Relaxed structures from a DFT study of an O vacancy near the interface of Al2O3 on GaN(0001)

They can include metastable forms and reference structures, such as a clean host or a free molecule. Learned potentials proposed many of the starting structures, and made any amorphous part.

A periodic cell (Al52Ga75H4N75O78, charge +2), relaxed in r2SCAN:
284
Lattice="11.4785 0 0 -0.4415 11.47 0 -0.3313 -0.3754 23.6772" pbc="T T T"
N 7.859 5.475 0.007
N 0.799 10.085 0.033
N 8.755 2.449 0.115
N 5.643 3.235 0.118
N 2.561 3.995 0.057
N 10.975 4.773 0.126
N 4.774 6.236 0.099
N 6.549 0.172 0.241
N 0.351 1.68 0.188
N 1.703 7.055 0.234
N 6.968 8.551 0.156
N 3.923 9.374 0.166
N 10.057 7.827 0.296
N 9.159 10.883 0.285
Ga 5.163 1.442 0.744
Ga 2.165 2.19 0.714
Ga 2.551 10.629 0.733
Ga 10.497 2.994 0.784
Ga 7.427 3.735 0.763
Ga 4.313 4.485 0.796
Ga 1.247 5.238 0.802
Ga 9.597 6.002 0.806
Ga 6.565 6.748 0.77
Ga 3.503 7.572 0.791
Ga 0.359 8.351 0.839
Ga 5.679 9.825 0.841
Ga 10.971 11.331 0.807
Ga 8.313 0.723 0.872
Ga 8.695 9.079 0.899
N 5.192 1.436 2.694
N 2.124 2.201 2.672
N 10.512 2.967 2.725
N 7.418 3.729 2.713
N 4.316 4.493 2.728
N 1.242 5.258 2.734
N 9.618 6.009 2.745
N 6.539 6.779 2.72
N 3.455 7.558 2.726
N 2.55 10.624 2.693
N 10.96 11.371 2.741
N 8.295 0.691 2.789
N 0.367 8.326 2.764
N 8.731 9.087 2.812
N 5.657 9.853 2.766
Ga 6.52 0.177 3.395
Ga 3.433 0.93 3.364
Ga 0.363 1.692 3.37
Ga 8.746 2.475 3.403
Ga 5.65 3.215 3.358
Ga 2.554 3.973 3.379
Ga 10.953 4.746 3.392
Ga 7.853 5.506 3.387
Ga 4.773 6.279 3.373
Ga 1.689 7.041 3.39
Ga 10.07 7.8 3.395
Ga 6.963 8.564 3.414
Ga 3.876 9.354 3.371
Ga 0.806 10.109 3.403
Ga 9.187 10.88 3.413
N 6.521 0.179 5.332
N 3.427 0.933 5.312
N 0.352 1.691 5.32
N 8.743 2.466 5.346
N 5.647 3.222 5.305
N 2.545 3.98 5.326
N 10.947 4.747 5.339
N 7.851 5.516 5.326
N 4.764 6.289 5.316
N 1.672 7.039 5.333
N 10.067 7.803 5.338
N 3.87 9.354 5.319
N 0.79 10.103 5.342
N 6.967 8.584 5.351
N 9.185 10.879 5.354
Ga 4.32 4.498 5.939
Ga -0.084 -0.089 5.994
Ga 8.29 0.677 5.984
Ga 5.189 1.445 5.965
Ga 2.107 2.197 5.984
Ga 10.513 2.962 5.989
Ga 7.409 3.735 5.972
Ga 1.228 5.26 5.99
Ga 9.617 6.021 5.974
Ga 6.533 6.795 5.965
Ga 3.435 7.567 5.957
Ga 0.35 8.317 5.985
Ga 8.749 9.086 5.979
Ga 5.635 9.867 5.972
Ga 2.548 10.624 5.981
N -0.077 -0.099 7.945
N 8.284 0.669 7.934
N 5.172 1.453 7.909
N 2.095 2.198 7.941
N 10.512 2.952 7.946
N 7.406 3.737 7.919
N 4.316 4.511 7.88
N 9.604 6.018 7.92
N 6.539 6.813 7.904
N 3.426 7.574 7.902
N 0.347 8.31 7.937
N 8.763 9.087 7.925
N 5.63 9.886 7.92
N 2.534 10.628 7.927
N 1.216 5.261 7.958
Ga 5.628 3.232 8.528
Ga 2.57 3.98 8.539
Ga 4.765 6.302 8.494
Ga 6.976 8.617 8.518
Ga 3.861 9.362 8.546
Ga 6.501 0.209 8.581
Ga 3.423 0.929 8.588
Ga 0.342 1.666 8.618
Ga 8.732 2.452 8.554
Ga 10.904 4.748 8.578
Ga 7.84 5.526 8.564
Ga 1.677 7.057 8.575
Ga 10.065 7.785 8.581
Ga 0.789 10.081 8.605
Ga 9.191 10.878 8.574
N 4.774 6.326 10.417
N 6.46 0.271 10.543
N 8.726 2.457 10.497
N 5.615 3.253 10.466
N 2.596 3.98 10.498
N 7.807 5.529 10.528
N 10.065 7.751 10.537
N 6.984 8.667 10.451
N 3.849 9.379 10.489
N 9.208 10.889 10.519
N 3.39 0.928 10.55
N 0.329 1.635 10.609
N 10.872 4.745 10.554
N 1.696 7.033 10.562
N 0.799 10.021 10.57
Ga 1.221 5.22 10.992
Ga 10.469 2.931 11.129
Ga 7.38 3.721 11.065
Ga 4.363 4.57 11.077
Ga 6.505 6.869 11.065
Ga 3.485 7.592 11.092
Ga 8.771 9.112 11.074
Ga 5.629 9.925 11.056
Ga 8.273 0.668 11.184
Ga 5.102 1.545 11.218
Ga 2.1 2.218 11.164
Ga 0.335 8.24 11.238
Ga 2.531 10.613 11.203
Ga 9.531 6.017 11.264
Ga -0.518 11.274 11.272
H 8.33 0.595 12.715
O 1.12 5.025 12.828
O 6.585 7.369 12.838
O 7.294 3.363 12.906
O 4.774 4.816 12.922
O 3.88 7.52 12.9
O 9.079 8.968 12.907
O 5.354 9.978 12.878
O 4.636 2.071 13.023
O 1.825 2.431 13.004
O 10.403 3.016 13.076
O 9.016 6.117 13.14
O -0.237 10.705 13.066
O 2.574 10.859 13.102
O 0.219 7.862 13.16
Al 8.15 7.678 13.636
Al 5.611 3.391 13.78
Al 0.547 3.566 13.754
Al 5.31 8.366 13.796
Al 8.751 2.923 13.864
Al 4.017 6.079 13.926
Al 0.837 6.38 13.911
Al 4.184 10.845 13.928
Al 10.579 9.221 14.024
Al 1.127 11.164 14.276
Al 2.995 2.397 14.36
O 8.624 1.352 14.72
O -0.293 5.263 14.819
O 2.416 6.213 14.757
O 6.969 8.604 14.849
Al 9.35 5.733 14.904
O 5.538 0.481 14.96
O 4.131 3.674 15.044
O 4.269 9.409 14.979
O 0.373 0.808 15.089
O 5.075 6.849 15.087
O 9.614 7.613 15.091
O 3.046 0.807 15.244
O 8.972 4.018 15.195
O 0.719 9.662 15.227
O 9.444 10.242 15.188
Al 10.108 0.501 15.311
O 6.612 3.015 15.298
O 1.388 3.159 15.317
Al 7.02 1.184 15.567
O 7.492 5.909 15.785
Al 7.966 9.638 15.918
Al 6.498 7.335 16.133
Al 7.501 4.198 16.341
Al 4.514 0.839 16.453
Al 0.568 1.989 16.487
Al 2.431 6.505 16.491
O 7.263 11.097 16.523
Al -0.126 5.055 16.603
Al 4.058 9.167 16.658
O 10.292 1.465 16.777
Al 4.377 3.985 16.767
O 2.58 8.226 16.843
O 0.78 6.464 16.947
Al 0.97 9.112 16.872
O 9.768 5.84 16.96
Al 9.62 7.625 16.971
O 7.975 8.291 17.086
O 6.143 1.411 17.192
O 3.88 2.387 17.346
O 3.252 5.241 17.44
O 5.32 8.074 17.359
O 10.768 8.899 17.424
O 3.943 10.774 17.446
O 0.009 3.539 17.497
O 5.917 4.434 17.602
O 8.541 3.84 17.819
Al 7.159 0.343 18.05
O 1.408 1.255 17.975
Al 9.575 2.448 18.016
O 1.546 9.837 18.473
Al 2.805 2.09 18.625
O 8.49 1.191 18.744
Al 9.146 5.405 18.668
O 9.718 7.254 19.015
Al 5.048 7.739 19.067
Al 10.218 9.244 19.116
Al 1.457 -0.113 19.232
O 5.882 10.796 19.229
O 2.154 3.61 19.282
Al 6.075 4.952 19.293
Al 2.881 5.338 19.315
O 8.642 10.117 19.34
Al 4.058 10.687 19.33
O -0.678 10.975 19.32
Al 0.277 3.496 19.39
O 10.748 4.985 19.441
O 4.647 6.042 19.44
O 3.726 8.843 19.425
O 10.594 2.169 19.486
O 1.673 6.654 19.476
O 3.278 0.63 19.564
Al 9.832 0.477 19.675
Al 1.931 8.456 19.657
O 7.692 5.327 19.756
Al -0.183 6.689 19.835
O 6.497 8.081 19.933
Al 7.082 9.69 19.868
O 0.113 8.513 20.095
O 1.564 -0.262 21.144
O 3.062 5.106 21.21
O 6.739 2.097 21.328
O 0.589 3.632 21.286
O 5.784 4.646 21.304
O 3.966 10.66 21.275
O 9.309 0.622 21.407
O 3.616 2.358 21.506
O 2.044 8.673 21.469
O 9.003 3.835 21.575
O 10.781 6.309 21.563
O 7.214 9.769 21.636
Al 3.179 0.488 21.656
Al 7.684 5.128 21.687
O 4.829 7.64 21.72
O 10.008 9.26 21.734
O 8.015 6.929 21.758
Al 0.466 9.595 21.778
Al 8.371 2.123 21.91
Al 5.342 2.864 21.943
Al 2.296 3.633 21.857
Al 10.649 4.51 21.937
Al 4.471 5.891 21.913
Al 6.632 8.079 21.913
Al 3.672 9.03 21.992
Al 8.749 10.471 22.15
Al 9.634 7.528 22.155
H -0.002 1.278 22.844
H 6.248 -0.235 22.898
H 1.351 6.712 22.892
N 3.111 0.533 23.623

A periodic cell (Al52Ga75H4N75O78, charge +1, net moment 1 μB), relaxed in r2SCAN:
284
Lattice="11.4785 0 0 -0.4415 11.47 0 -0.3313 -0.3754 23.6772" pbc="T T T"
N 7.873 5.477 0.018
N 8.762 2.45 0.125
N 5.643 3.228 0.086
N 2.558 3.997 0.05
N 10.975 4.776 0.115
N 4.774 6.236 0.079
N 0.807 10.101 0.052
N 6.55 0.168 0.242
N 0.349 1.684 0.194
N 1.705 7.063 0.235
N 6.972 8.537 0.151
N 3.913 9.385 0.183
N 10.085 7.835 0.315
N 9.158 10.881 0.291
Ga 5.168 1.445 0.735
Ga 2.164 2.198 0.709
Ga 7.423 3.737 0.742
Ga 6.558 6.738 0.731
Ga 10.496 3.004 0.78
Ga 4.321 4.49 0.762
Ga 1.248 5.244 0.786
Ga 9.601 6.006 0.798
Ga 3.515 7.563 0.766
Ga 5.689 9.814 0.82
Ga 2.553 10.638 0.753
Ga 10.966 11.335 0.809
Ga 8.312 0.723 0.868
Ga 0.378 8.362 0.853
Ga 8.691 9.07 0.886
N 5.193 1.437 2.692
N 2.123 2.204 2.673
N 10.514 2.972 2.727
N 7.417 3.729 2.705
N 4.318 4.492 2.711
N 1.242 5.261 2.728
N 9.623 6.013 2.745
N 6.54 6.777 2.709
N 3.458 7.558 2.718
N 2.551 10.629 2.711
N 10.96 11.375 2.748
N 8.296 0.692 2.79
N 0.375 8.331 2.778
N 8.733 9.086 2.809
N 5.661 9.853 2.758
Ga 5.65 3.218 3.345
Ga 6.52 0.174 3.384
Ga 3.435 0.936 3.362
Ga 0.363 1.697 3.366
Ga 8.745 2.478 3.393
Ga 2.558 3.978 3.364
Ga 10.956 4.751 3.385
Ga 7.852 5.508 3.37
Ga 4.777 6.278 3.354
Ga 1.698 7.042 3.383
Ga 10.073 7.802 3.388
Ga 6.964 8.559 3.398
Ga 3.881 9.352 3.361
Ga 0.807 10.115 3.408
Ga 9.186 10.878 3.406
N 6.521 0.18 5.329
N 3.428 0.936 5.313
N 0.352 1.693 5.322
N 8.744 2.467 5.342
N 5.647 3.223 5.3
N 2.546 3.982 5.32
N 10.949 4.748 5.338
N 7.853 5.516 5.318
N 4.764 6.289 5.308
N 1.674 7.039 5.332
N 10.069 7.804 5.338
N 6.968 8.584 5.345
N 3.871 9.354 5.316
N 0.79 10.105 5.349
N 9.186 10.879 5.353
Ga 4.32 4.5 5.93
Ga 3.438 7.566 5.95
Ga -0.085 -0.087 5.992
Ga 8.289 0.678 5.975
Ga 5.19 1.447 5.958
Ga 2.107 2.201 5.979
Ga 10.513 2.964 5.983
Ga 7.409 3.738 5.962
Ga 1.23 5.261 5.984
Ga 9.616 6.023 5.966
Ga 6.533 6.794 5.954
Ga 0.351 8.317 5.981
Ga 8.748 9.086 5.972
Ga 5.637 9.866 5.963
Ga 2.551 10.625 5.976
N -0.077 -0.098 7.946
N 8.283 0.669 7.929
N 5.172 1.454 7.906
N 2.095 2.2 7.94
N 10.511 2.953 7.943
N 7.406 3.738 7.914
N 4.315 4.512 7.875
N 9.604 6.018 7.916
N 6.539 6.813 7.899
N 3.426 7.575 7.9
N 0.347 8.31 7.936
N 8.762 9.087 7.923
N 5.629 9.886 7.915
N 2.534 10.629 7.925
N 1.215 5.261 7.956
Ga 8.73 2.453 8.549
Ga 5.628 3.233 8.521
Ga 2.57 3.982 8.536
Ga 4.766 6.302 8.49
Ga 6.975 8.617 8.514
Ga 3.861 9.362 8.543
Ga 6.501 0.208 8.575
Ga 3.422 0.93 8.585
Ga 0.341 1.668 8.616
Ga 10.903 4.749 8.574
Ga 7.84 5.527 8.559
Ga 1.677 7.057 8.571
Ga 10.065 7.786 8.578
Ga 0.79 10.082 8.603
Ga 9.189 10.878 8.571
N 4.773 6.326 10.414
N 6.982 8.668 10.448
N 6.459 0.269 10.537
N 3.388 0.928 10.547
N 8.724 2.457 10.492
N 5.614 3.255 10.459
N 2.594 3.982 10.497
N 7.806 5.531 10.525
N 10.064 7.75 10.536
N 3.847 9.379 10.487
N 9.206 10.889 10.517
N 0.328 1.637 10.609
N 10.87 4.746 10.553
N 1.694 7.034 10.559
N 0.798 10.021 10.569
Ga 1.219 5.221 10.992
Ga 10.466 2.932 11.129
Ga 7.378 3.721 11.061
Ga 4.363 4.57 11.076
Ga 6.505 6.871 11.066
Ga 3.484 7.591 11.092
Ga 8.768 9.111 11.075
Ga 5.627 9.925 11.059
Ga 8.27 0.668 11.18
Ga 5.104 1.544 11.214
Ga 2.1 2.219 11.166
Ga 0.333 8.24 11.239
Ga 2.53 10.613 11.204
Ga 9.528 6.018 11.268
Ga -0.52 11.274 11.272
H 8.32 0.594 12.711
O 1.113 5.032 12.828
O 6.584 7.372 12.836
O 7.289 3.364 12.899
O 4.768 4.813 12.921
O 3.875 7.518 12.9
O 9.076 8.965 12.906
O 5.345 9.978 12.88
O 4.645 2.062 13.008
O 1.819 2.439 13.003
O 10.395 3.018 13.075
O 9.015 6.114 13.141
O -0.243 10.711 13.065
O 2.568 10.855 13.101
O 0.216 7.861 13.159
Al 8.149 7.676 13.644
Al 5.604 3.382 13.778
Al 0.534 3.577 13.757
Al 5.306 8.365 13.805
Al 8.738 2.922 13.868
Al 4.012 6.077 13.929
Al 0.83 6.381 13.921
Al 4.177 10.846 13.937
Al 10.575 9.223 14.031
Al 1.121 11.166 14.28
Al 2.964 2.404 14.383
O 8.617 1.346 14.714
O -0.296 5.25 14.821
O 2.411 6.209 14.762
O 6.965 8.606 14.849
Al 9.336 5.73 14.917
O 5.534 0.483 14.964
O 4.124 3.67 15.039
O 4.269 9.41 14.988
O 0.366 0.808 15.1
O 5.075 6.85 15.081
O 9.611 7.614 15.09
O 3.041 0.801 15.236
O 8.959 4.014 15.196
O 0.706 9.66 15.217
O 9.435 10.248 15.183
Al 10.1 0.506 15.32
O 6.61 3.006 15.287
O 1.388 3.154 15.311
Al 7.017 1.181 15.576
O 7.485 5.911 15.765
Al 7.963 9.635 15.921
Al 6.493 7.334 16.143
Al 7.478 4.2 16.344
Al 4.513 0.843 16.46
Al 0.556 2.004 16.496
Al 2.421 6.512 16.501
O 7.264 11.096 16.528
Al -0.137 5.071 16.613
Al 4.056 9.167 16.674
O 10.277 1.493 16.772
Al 4.358 3.994 16.766
O 2.569 8.235 16.825
O 9.75 5.833 16.947
O 0.755 6.499 16.923
Al 0.957 9.111 16.866
Al 9.616 7.622 16.985
O 7.968 8.286 17.08
O 6.146 1.408 17.2
O 3.87 2.39 17.337
O 3.235 5.244 17.441
O 5.311 8.065 17.363
O 10.747 8.922 17.403
O 3.946 10.782 17.442
O 0.03 3.559 17.497
O 5.91 4.43 17.57
O 8.525 3.84 17.82
O 1.399 1.275 17.97
Al 9.549 2.447 18.031
Al 7.153 0.328 18.063
O 1.527 9.846 18.457
Al 2.801 2.101 18.629
Al 9.119 5.416 18.675
O 8.484 1.183 18.753
O 9.724 7.254 18.978
Al 5.042 7.736 19.087
Al 10.214 9.258 19.102
Al 1.451 -0.101 19.218
O 5.878 10.779 19.237
O 2.157 3.619 19.295
Al 6.053 4.878 19.3
Al 4.051 10.69 19.334
O -0.686 10.99 19.292
Al 0.275 3.508 19.397
O 10.728 4.99 19.44
Al 2.9 5.349 19.358
O 4.656 6.036 19.436
O 3.707 8.857 19.376
O 8.636 10.115 19.362
O 3.262 0.625 19.535
O 10.585 2.18 19.484
O 1.675 6.66 19.467
Al 9.828 0.479 19.692
O 7.659 5.363 19.729
Al 1.921 8.468 19.654
Al -0.181 6.693 19.826
O 6.51 8.061 19.915
Al 7.076 9.675 19.904
O 0.098 8.515 20.067
O 1.534 -0.225 21.14
O 5.725 4.37 21.1
O 3.11 5.127 21.228
O 0.585 3.653 21.282
O 3.933 10.685 21.27
O 9.327 0.616 21.422
O 6.726 1.876 21.4
O 3.571 2.32 21.508
O 2.014 8.723 21.46
O 8.951 3.852 21.569
O 10.847 6.318 21.565
Al 3.147 0.498 21.666
Al 7.614 5.228 21.677
O 8.161 6.978 21.72
O 4.742 7.729 21.665
O 7.219 9.712 21.658
Al 2.309 3.661 21.846
O 10.055 9.298 21.757
Al 0.46 9.638 21.791
Al 8.357 2.114 21.919
Al 5.339 2.758 21.889
Al 10.619 4.517 21.919
Al 4.627 5.908 21.857
Al 6.623 7.952 21.883
Al 3.64 9.068 22.009
Al 9.725 7.556 22.173
Al 8.736 10.457 22.152
H 6.262 -0.218 22.898
H -0.008 1.282 22.85
H 1.347 6.716 22.892
N 3.106 0.532 23.637

A periodic cell (Al52Ga75H4N75O78), relaxed in r2SCAN:
284
Lattice="11.4785 0 0 -0.4415 11.47 0 -0.3313 -0.3754 23.6772" pbc="T T T"
N 5.616 3.245 0.042
N 0.8 10.091 0.033
N 8.759 2.462 0.128
N 2.541 4.007 0.072
N 10.966 4.789 0.14
N 7.879 5.503 0.052
N 6.549 0.18 0.24
N 0.348 1.692 0.195
N 4.746 6.276 0.16
N 1.692 7.068 0.25
N 6.971 8.56 0.153
N 3.913 9.382 0.183
N 10.054 7.838 0.292
N 9.164 10.893 0.285
Ga 5.167 1.478 0.699
Ga 2.169 2.201 0.705
Ga 7.389 3.75 0.71
Ga 2.551 10.639 0.737
Ga 10.492 3.012 0.784
Ga 4.317 4.488 0.765
Ga 1.24 5.248 0.801
Ga 9.586 6.013 0.814
Ga 6.56 6.753 0.766
Ga 3.489 7.587 0.813
Ga 0.35 8.362 0.833
Ga 5.678 9.833 0.827
Ga 10.975 11.34 0.798
Ga 8.311 0.736 0.859
Ga 8.691 9.087 0.887
N 5.192 1.445 2.678
N 2.121 2.208 2.674
N 10.513 2.977 2.732
N 7.41 3.734 2.696
N 4.314 4.498 2.722
N 1.238 5.268 2.743
N 6.537 6.791 2.73
N 2.547 10.63 2.704
N 10.962 11.379 2.74
N 8.297 0.697 2.784
N 9.623 6.021 2.762
N 3.444 7.572 2.752
N 0.362 8.336 2.767
N 8.731 9.095 2.809
N 5.656 9.861 2.763
Ga 3.437 0.94 3.349
Ga 5.648 3.221 3.339
Ga 6.517 0.188 3.375
Ga 0.364 1.7 3.364
Ga 8.739 2.487 3.383
Ga 2.556 3.981 3.366
Ga 10.953 4.755 3.392
Ga 7.849 5.508 3.369
Ga 4.77 6.283 3.36
Ga 1.682 7.05 3.392
Ga 10.067 7.809 3.394
Ga 6.963 8.572 3.405
Ga 3.875 9.365 3.37
Ga 0.804 10.117 3.401
Ga 9.188 10.887 3.401
N 6.524 0.183 5.322
N 3.428 0.938 5.306
N 0.354 1.693 5.32
N 8.747 2.47 5.335
N 5.649 3.226 5.298
N 2.545 3.984 5.322
N 10.949 4.75 5.344
N 7.854 5.519 5.318
N 4.764 6.293 5.312
N 1.669 7.043 5.34
N 10.068 7.81 5.342
N 6.971 8.589 5.347
N 3.871 9.359 5.321
N 0.79 10.107 5.345
N 9.19 10.883 5.348
Ga 4.32 4.502 5.928
Ga -0.083 -0.084 5.994
Ga 8.294 0.681 5.968
Ga 5.191 1.449 5.951
Ga 2.109 2.202 5.978
Ga 10.516 2.963 5.983
Ga 7.412 3.739 5.956
Ga 1.231 5.262 5.989
Ga 9.617 6.025 5.968
Ga 6.535 6.798 5.953
Ga 3.436 7.569 5.95
Ga 0.35 8.322 5.987
Ga 8.75 9.093 5.975
Ga 5.639 9.871 5.961
Ga 2.549 10.63 5.976
N -0.073 -0.097 7.948
N 8.294 0.667 7.919
N 5.177 1.45 7.896
N 2.099 2.199 7.937
N 10.522 2.95 7.942
N 7.417 3.738 7.905
N 4.316 4.511 7.87
N 9.611 6.02 7.917
N 6.543 6.814 7.895
N 3.428 7.573 7.897
N 0.35 8.312 7.938
N 8.767 9.09 7.924
N 5.634 9.882 7.907
N 2.535 10.628 7.923
N 1.22 5.259 7.959
Ga 8.74 2.45 8.542
Ga 5.636 3.233 8.506
Ga 2.574 3.978 8.541
Ga 4.77 6.3 8.487
Ga 6.98 8.617 8.515
Ga 3.865 9.361 8.537
Ga 6.511 0.203 8.559
Ga 3.426 0.93 8.583
Ga 0.351 1.667 8.629
Ga 10.908 4.747 8.578
Ga 7.845 5.528 8.555
Ga 1.68 7.056 8.574
Ga 10.068 7.788 8.583
Ga 0.791 10.082 8.61
Ga 9.196 10.878 8.579
N 5.63 3.253 10.432
N 4.779 6.32 10.408
N 6.988 8.666 10.446
N 6.482 0.251 10.508
N 3.4 0.923 10.537
N 8.74 2.45 10.479
N 2.601 3.975 10.501
N 7.815 5.534 10.515
N 10.071 7.755 10.535
N 3.853 9.371 10.475
N 9.215 10.884 10.525
N 0.345 1.632 10.624
N 10.877 4.742 10.551
N 1.697 7.028 10.557
N 0.799 10.018 10.571
Ga 7.393 3.721 11.043
Ga 1.225 5.216 11
Ga 10.476 2.927 11.139
Ga 4.376 4.558 11.067
Ga 6.509 6.868 11.064
Ga 3.488 7.585 11.087
Ga 8.771 9.107 11.093
Ga 5.63 9.921 11.059
Ga 8.278 0.667 11.176
Ga 5.14 1.525 11.176
Ga 2.123 2.211 11.196
Ga 0.34 8.237 11.249
Ga 2.536 10.607 11.195
Ga 9.538 6.021 11.264
Ga -0.513 11.267 11.295
H 8.306 0.606 12.708
O 1.104 5.03 12.833
O 6.572 7.378 12.83
O 4.761 1.966 12.95
O 7.317 3.376 12.866
O 4.77 4.787 12.909
O 3.868 7.503 12.89
O 9.063 8.952 12.922
O 5.323 9.988 12.872
O 1.84 2.455 13.033
O 10.399 3.006 13.077
O 9.042 6.134 13.118
O -0.258 10.697 13.09
O 2.546 10.818 13.076
O 0.226 7.853 13.154
Al 5.605 3.328 13.743
Al 8.125 7.661 13.662
Al 0.52 3.586 13.78
Al 5.286 8.378 13.804
Al 8.727 2.908 13.878
Al 4.021 6.061 13.922
Al 0.84 6.381 13.933
Al 4.15 10.883 13.93
Al 10.559 9.187 14.068
Al 1.126 11.127 14.294
Al 2.877 2.399 14.497
O 8.654 1.328 14.728
O -0.283 5.24 14.833
O 2.421 6.196 14.765
O 6.956 8.623 14.848
Al 9.353 5.741 14.887
O 5.55 0.461 14.977
O 4.133 3.614 15.002
O 4.24 9.419 14.971
O 5.077 6.859 15.058
O 9.672 7.627 15.094
O 3.056 0.726 15.181
O 0.404 0.777 15.158
O 6.672 2.98 15.207
O 8.994 4.021 15.177
O 0.706 9.62 15.232
O 9.429 10.237 15.213
O 1.369 3.132 15.344
Al 10.131 0.49 15.351
Al 7.029 1.178 15.567
O 7.552 5.965 15.58
Al 7.943 9.642 15.94
Al 6.498 7.306 16.118
Al 7.472 4.246 16.258
Al 4.514 0.821 16.455
Al 2.41 6.492 16.511
Al 0.582 1.984 16.58
Al -0.177 5.084 16.641
O 7.251 11.104 16.556
Al 4.364 3.969 16.75
Al 4.067 9.153 16.66
O 10.303 1.45 16.819
O 2.587 8.213 16.844
O 0.729 6.522 16.901
Al 0.965 9.078 16.887
O 9.712 5.84 16.973
Al 9.621 7.623 17.001
O 7.967 8.265 17.071
O 6.135 1.45 17.175
O 3.789 2.342 17.209
O 5.947 4.606 17.295
O 5.334 8.063 17.344
O 3.215 5.21 17.41
O 10.755 8.914 17.439
O 3.966 10.759 17.446
O -0.014 3.559 17.498
O 8.493 3.831 17.764
Al 9.541 2.464 18.017
Al 7.128 0.388 18.069
O 1.478 1.335 18.058
O 1.552 9.832 18.473
Al 2.98 2.191 18.735
Al 9.026 5.378 18.702
O 8.479 1.198 18.757
O 9.695 7.255 19.022
Al 5.083 7.686 19.061
Al 10.235 9.266 19.134
Al 1.498 -0.081 19.222
Al 5.861 4.55 19.177
O 5.884 10.826 19.248
O 2.089 3.636 19.325
Al 4.068 10.667 19.345
O -0.654 11 19.315
Al 0.258 3.505 19.403
O 10.678 4.978 19.439
Al 2.97 5.276 19.353
O 3.75 8.825 19.416
O 8.658 10.133 19.358
O 10.564 2.19 19.485
O 4.655 6.038 19.451
O 1.679 6.614 19.458
O 3.326 0.61 19.573
Al 1.955 8.419 19.65
Al 9.843 0.494 19.674
O 7.515 5.223 19.715
Al -0.191 6.668 19.821
O 6.498 8.125 19.945
Al 7.086 9.726 19.882
O 0.123 8.499 20.087
O 1.575 -0.274 21.144
O 0.538 3.638 21.313
O 3.043 5.129 21.285
O 3.967 10.646 21.302
O 9.332 0.635 21.415
O 6.735 2.05 21.401
O 3.5 2.324 21.546
O 2.049 8.652 21.469
O 8.968 3.857 21.587
O 5.802 4.759 21.618
Al 7.6 5.139 21.634
O 10.784 6.315 21.563
Al 3.176 0.488 21.661
Al 5.302 2.945 21.741
O 8.02 6.929 21.731
O 10.021 9.262 21.731
O 7.23 9.782 21.65
O 4.832 7.66 21.751
Al 0.481 9.587 21.763
Al 8.365 2.134 21.919
Al 2.257 3.64 21.856
Al 10.61 4.524 21.944
Al 6.632 8.081 21.889
Al 4.471 5.909 21.961
Al 3.671 9.024 22.003
Al 9.629 7.526 22.144
Al 8.766 10.483 22.145
H 6.255 -0.213 22.896
H -0.007 1.297 22.851
H 1.358 6.718 22.907
N 3.103 0.527 23.643
